Relaxed crystal structures

Tl2Cd3Te4 (I-42d), relaxed in r2SCAN+rVV10:
{"group": "I-42d", "cell": {"a": 10.326, "c": 10.958}, "sites": [["Cd", "4a", 0, 0, 0], ["Cd", "8d", 0.3994, 0.25, 0.125], ["Tl", "8d", 0.8508, 0.25, 0.125], ["Te", "16e", 0.079, 0.8148, 0.8101]]}

HgCdTe2 (Pbam), relaxed in r2SCAN+rVV10:
{"group": "Pbam", "cell": {"a": 16.024, "b": 7.435, "c": 4.558}, "sites": [["Cd", "4g", 0.1118, 0.3844, 0], ["Te", "4g", 0.0598, 0.7486, 0], ["Te", "4h", 0.1935, 0.2537, 0.5], ["Hg", "4h", 0.1261, 0.9129, 0.5]]}

HgCdTe2 (Pmn21), relaxed in r2SCAN+rVV10:
{"group": "Pmn2_1", "cell": {"a": 4.579, "b": 7.362, "c": 7.932}, "sites": [["Cd", "2a", 0, 0.6509, 0.218], ["Te", "2a", 0, 0.0081, 0.0969], ["Hg", "2a", 0, 0.8398, 0.7413], ["Te", "2a", 0, 0.4899, 0.8765]]}

HgCdTe2 (P212121), relaxed in r2SCAN+rVV10:
{"group": "P2_12_12_1", "cell": {"a": 9.205, "b": 7.912, "c": 7.356}, "sites": [["Cd", "4a", 0.1628, 0.1027, 0.8999], ["Hg", "4a", 0.8029, 0.8641, 0.0989], ["Te", "4a", 0.0911, 0.0609, 0.267], ["Te", "4a", 0.9048, 0.9255, 0.7447]]}

HgCdSe2 (P212121), relaxed in r2SCAN+rVV10:
{"group": "P2_12_12_1", "cell": {"a": 8.574, "b": 7.553, "c": 6.901}, "sites": [["Cd", "4a", 0.1608, 0.0989, 0.8913], ["Hg", "4a", 0.7994, 0.8684, 0.1215], ["Se", "4a", 0.0936, 0.0664, 0.2611], ["Se", "4a", 0.9024, 0.9147, 0.7577]]}
